Relaxed surfaces of Sr3Ga3Ge2SbO14 (P321)

Miller indices refer to the conventional cell with roughly a = 8.4 Å, c = 5.1 Å. A slab's termination, or an adsorbate's site, needn't be the most stable one. Unless it was free, the lattice is the bulk crystal's, which may come from another functional.

A (21-31) slab (15 Ga, 10 Ge, 70 O, 5 Sb and 15 Sr atoms), relaxed in r2SCAN with the first 46 atoms held:
115
Lattice="9.8256 0 0 1.7825 13.1265 0 0 0 28.7621" pbc="T T F"
Sr 3.949 13.021 12.079
O 3.14 4 12.168
O 5.328 2.312 12.29
Ga 5.838 0.527 12.499
Ga 1.32 3.816 12.545
O 7.677 7.64 12.538
Ge 3.045 9.495 12.643
O 11.127 9.769 12.557
O 8.513 10.973 12.625
O 0.966 2.024 12.711
O 11.336 12.746 12.679
O 5.876 5.324 12.779
Sb 8.93 1.456 13.115
Ga 10.25 11.329 13.092
O 8.446 3.378 13.267
O 3.16 7.878 13.348
O 6.167 12.87 13.373
Sr 10.077 7.601 13.462
O 3.941 10.714 13.452
Ge 6.772 6.543 13.588
O 7.209 0.658 13.71
O 1.023 5.209 13.701
Sr 6.503 9.999 13.805
Sr 4.844 3.54 14.498
O 5.818 7.646 14.587
O 8.006 5.957 14.709
Ga 8.516 4.173 14.918
O 2.197 0.288 14.976
O 9.408 1.492 15.044
Ga 3.998 7.461 14.964
O 10.355 11.285 14.957
Ge 3.941 0.014 15.062
O 2.406 3.266 15.098
O 3.644 5.67 15.13
O 8.554 8.969 15.198
Ga 1.32 1.848 15.511
Sb 1.782 5.101 15.534
O 1.299 7.023 15.686
O 7.063 3.39 15.792
O 5.838 11.524 15.767
O 4.836 1.234 15.871
Sr 2.93 11.247 15.881
Ge 9.45 10.189 16.007
O 9.887 4.304 16.129
O 3.702 8.854 16.119
Sr 7.399 0.518 16.224
O 4.158 12.931 7.54
O 2.238 10.707 8.191
Ge 3.198 12.042 8.62
Sr 4.288 0.001 8.79
O 6.893 10.791 9.106
O 0.607 0.091 9.772
Sr 11.095 9.391 9.758
O 4.384 11.503 9.945
O 5.716 7.955 10
Ga 5.198 9.842 10.132
O 4.96 4.098 10.154
O 8.22 6.172 10.157
O 9.831 11.497 10.24
O 8.741 9.082 10.405
O 3.321 1.524 10.503
Ge 9.861 5.859 10.521
Ga 10.625 13.079 10.493
O 1.313 6.934 10.711
Ga 7.391 7.902 10.663
Sb 7.972 10.921 10.693
O 7.568 12.863 10.863
O 10.043 4.251 11.038
O 3.509 9.101 10.987
Ge 4.096 2.918 11.094
Sr 7.177 3.827 11.116
Sr 4.048 6.358 11.099
O 8.213 1.496 11.261
O 6.368 10.093 11.543
Sr 7.612 7.117 16.939
O 8.493 11.259 17.026
O 10.745 9.628 17.075
Ga 4.077 5.53 17.321
Ga 6.662 11.089 17.333
O 1.32 1.966 17.42
O 4.917 3.936 17.443
Ga 1.328 7.834 17.351
Ge 6.684 3.652 17.485
O 2.329 5.12 17.46
O 5.115 6.958 17.518
O 11.202 12.714 17.663
O 6.418 9.293 17.781
Sb 4.406 8.789 17.991
O 6.665 2.009 18.128
O 4.162 10.738 18.132
Sr 3.881 1.699 18.224
O 7.631 4.864 18.178
O 9.733 7.04 18.172
O 6.536 12.547 18.428
Ge 0.45 0.831 18.5
O 2.721 7.983 18.564
Sr 9.964 4.312 18.691
Sr 10.348 10.78 19.331
O 1.874 0.298 19.385
O 9.124 1.848 19.469
Ga 7.332 1.326 19.714
Ga 6.774 9.006 19.779
O 7.693 7.485 19.866
O 4.97 8.679 19.904
Ga 3.961 11.645 19.867
Ge 9.45 7.223 19.979
O 7.723 10.506 20.134
O 9.115 12.67 20.142
Sb 7.152 12.381 20.25
O 5.491 1.228 20.429
O 10.273 8.65 20.501
O 10.026 5.744 20.6
O 2.605 10.745 20.581
Sr 2.718 8.495 21.036
O 5.462 11.903 20.986

A (12-31) slab (15 Ga, 10 Ge, 70 O, 5 Sb and 15 Sr atoms), relaxed in r2SCAN with the first 42 atoms held:
115
Lattice="9.8256 0 0 -1.7825 13.1265 0 0 0 27.9719" pbc="T T F"
Ge 2.158 2.412 11.87
Ga 4.932 4.037 12.181
Sb 4.469 7.291 12.204
O 3.112 3.761 12.497
Ge 6.78 12.17 12.538
Sr 5.105 0.31 12.55
O -1.301 12.197 12.823
Sr 8.678 2.708 12.894
O 2.608 7.14 12.885
O 6.336 10.509 12.945
O 5.228 5.643 13.015
O 1.167 9.821 13.101
O 5.77 2.71 13.193
O 7.667 0.263 13.347
O 1.253 1.871 13.288
O 8.071 6.863 13.313
O 0.376 4.838 13.48
Sr -1.271 9.375 13.586
O 3.512 11.174 13.657
O 4.953 8.178 13.916
O 1.313 12.728 13.906
Ga 4.883 10.008 14.006
Ga 1.358 0.17 14.053
Ge -0.52 6.058 14.289
Ga 2.254 7.683 14.6
Sb 1.791 10.937 14.623
O 0.434 7.407 14.916
Ge 5.885 2.689 14.957
Sr 2.427 3.956 14.969
O 7.629 2.716 15.242
Sr 6 6.353 15.313
O -0.07 10.785 15.303
O 5.441 1.028 15.364
O 2.55 9.289 15.434
O 0.272 0.34 15.52
O 3.092 6.356 15.612
O 8.401 5.517 15.707
O 5.393 10.509 15.732
O 4.989 3.909 15.766
O 7.523 8.484 15.899
Sr 5.877 13.021 16.005
O 2.616 1.694 16.076
O 4.073 4.679 8.076
Sr 8.753 6.174 8.07
O 1.822 2.922 8.185
Ge 2.396 4.534 8.214
O -0.135 8.41 8.212
Sr 2.638 8.439 8.319
O 4.897 7.752 8.433
O 1.439 5.902 8.453
O 6.766 2.132 8.551
O 1.674 12.643 8.574
O 3.786 10.493 8.784
Sr 4.321 1.788 8.86
O 8.904 3.933 8.951
O 6.645 5.338 9.005
O 9.556 0.82 9.109
Ga 4.974 6.114 9.12
Ga 0.226 2.542 9.24
Ge 2.963 11.861 9.429
Ga 7.716 0.631 9.746
Sb 7.119 3.575 9.813
Ge -0.283 8.595 9.927
O 5.886 0.009 9.978
Sr 5.868 9.705 9.979
Sr -0.328 12.293 10.243
O 5.248 3.439 10.5
O -0.835 6.944 10.479
O 1.409 8.499 10.497
O -1.23 9.862 10.602
O 3.853 6.158 10.663
O 6.59 12.203 10.77
O 7.821 2.07 10.897
O 0.951 3.214 10.865
O 2.13 11.413 10.96
O 3.03 1.176 11.069
Sr 1.374 5.783 11.253
O 6.197 7.567 11.272
O 7.582 4.585 11.506
O 3.99 9.08 11.517
Ga 7.561 6.396 11.56
Ga 2.263 9.714 11.636
Ga 8.545 3.822 16.324
O 2.407 11.835 16.297
Ga 3.948 0.488 16.375
O 0.475 3.345 16.534
Ge 6.616 9.696 16.75
Sb 0.962 1.254 17.139
Ga -0.38 11.133 17.16
Sr 0.008 7.888 17.325
O 7.569 11.054 17.29
Ge 3.249 6.386 17.362
O 5.007 6.204 17.618
O 8.853 1.236 17.816
O 2.821 4.7 17.807
Sr 3.057 10.008 17.813
O 0.038 12.832 17.798
O 7.613 3.871 17.959
O 4.594 1.223 18.061
O 5.67 8.914 18.119
O 0.633 9.972 18.061
Ga 1.187 4.035 18.237
O 2.435 7.62 18.16
Sr 5.013 3.724 18.308
O 7.944 7.035 18.603
O 0.138 5.44 18.694
Ga 6.113 7.239 18.688
O 4.51 11.988 18.653
O 1.277 2.328 18.8
Ge 5.847 0.428 18.918
Ga 8.335 2.314 19.17
Sb 8.136 5.237 19.332
O 6.676 1.693 19.743
O 6.301 5.62 19.879
O 8.627 3.674 20.376
